Relaxed surfaces of BaCa4Se5 (R-3m)

Miller indices refer to the conventional cell with roughly a = 4.3 Å, c = 52.2 Å. A slab's termination, or an adsorbate's site, needn't be the most stable one. Unless it was free, the lattice is the bulk crystal's, which may come from another functional.

A (1 0 -1 10) slab (4 Ba, 16 Ca and 20 Se atoms), relaxed in r2SCAN+rVV10:
40
Lattice="4.2692 0 0 0 21.4293 0 0 0 25.2316" pbc="T T F"
Ba 2.135 6.468 7.779
Se 0 8.96 7.784
Se 0 4.066 7.986
Ca 2.135 11.059 8.137
Se 0 21.39 8.131
Ca 2.135 2.028 8.222
Se 0 13.142 8.151
Se 0 17.266 8.203
Ca 2.135 15.203 8.342
Ca 2.135 19.33 8.308
Ca 0 4.205 10.993
Se 2.135 6.26 11.016
Ba 0 8.658 10.985
Se 2.135 11.079 11.045
Ca 0 0.033 11.096
Se 2.135 2.119 11.105
Ca 0 13.143 11.146
Se 2.135 15.214 11.244
Ca 0 17.296 11.171
Se 2.135 19.38 11.189
Se 0 0.089 14.043
Se 0 4.255 13.988
Ca 2.135 2.173 14.06
Ca 2.135 6.326 14.086
Se 0 17.35 14.127
Ca 2.135 19.436 14.136
Se 0 8.39 14.187
Ba 2.135 10.811 14.247
Se 0 13.209 14.215
Ca 2.135 15.264 14.239
Ca 0 0.138 16.923
Ca 0 4.266 16.889
Se 2.135 2.203 17.029
Ca 0 17.44 17.01
Se 2.135 6.326 17.08
Ca 0 8.41 17.095
Se 2.135 19.508 17.101
Se 2.135 15.403 17.246
Se 2.135 10.509 17.448
Ba 0 13 17.452

A (10-17) slab (8 Ba, 32 Ca and 40 Se atoms), relaxed in r2SCAN+rVV10:
80
Lattice="8.5385 0 0 -2.1346 19.5385 0 0 0 29.0694" pbc="T T F"
Ba 0 0.648 7.36
Se 2.091 2.712 7.919
Se 6.447 2.712 7.918
Ca 0 4.63 8.636
Ca 4.269 4.566 8.574
Se 2.144 6.646 8.973
Se 6.395 6.646 8.973
Ca 0.001 8.592 9.486
Ca 4.269 8.59 9.48
Se 2.134 10.645 9.673
Se 6.404 10.645 9.672
Ca -0.002 12.622 10.114
Ca 4.271 12.623 10.111
Se 2.134 14.671 10.237
Se 6.405 14.684 10.249
Se 6.404 18.735 10.321
Ca 0.02 16.674 10.665
Ca 4.25 16.674 10.666
Se 2.135 18.662 10.827
Ba 2.186 1.58 10.917
Ba 6.353 1.581 10.916
Se 4.269 4.023 11.432
Se 0 3.999 11.469
Ca 2.13 6.046 11.89
Ca 6.409 6.046 11.89
Se 0 8.105 12.34
Se 4.27 8.104 12.335
Ca 2.135 10.156 12.603
Ca 6.404 10.157 12.603
Se 0.003 12.21 12.966
Se 4.266 12.216 12.958
Ca 2.135 14.282 13.194
Ca 6.404 14.272 13.196
Se -0.023 16.339 13.524
Se 4.292 16.339 13.525
Ca 2.135 18.41 13.785
Ca 6.404 18.41 13.842
Se 2.117 0.872 14.151
Se 6.421 0.872 14.15
Ba 0 3.269 14.541
Ba 4.269 3.261 14.529
Se 2.152 5.658 14.919
Se 6.386 5.658 14.919
Ca 4.269 7.658 15.227
Ca 0 7.658 15.285
Se 2.158 9.73 15.545
Se 6.381 9.73 15.544
Ca 0 11.787 15.876
Ca 4.269 11.796 15.873
Se 2.132 13.858 16.104
Se 6.407 13.852 16.111
Ca 0 15.912 16.467
Ca 4.27 15.912 16.466
Se 2.135 17.963 16.73
Se 6.403 17.964 16.735
Ca 2.14 0.484 17.179
Ca 6.399 0.484 17.179
Se 0 2.507 17.638
Se 4.269 2.531 17.601
Ba 2.084 4.949 18.153
Ba 6.455 4.949 18.153
Se 0 7.407 18.242
Ca 2.115 9.394 18.404
Ca 6.423 9.395 18.403
Se 4.269 7.333 18.748
Se 0.001 11.397 18.832
Se 4.269 11.384 18.821
Ca 2.137 13.446 18.956
Ca 6.402 13.445 18.958
Se 0 15.424 19.396
Se 4.269 15.423 19.397
Ca 2.134 17.477 19.584
Ca 6.405 17.478 19.589
Se -0.009 19.423 20.096
Se 4.279 19.422 20.096
Ca 4.269 1.9 20.433
Ca 0 1.964 20.495
Se 2.178 3.818 21.151
Se 6.361 3.818 21.151
Ba 4.269 5.882 21.709
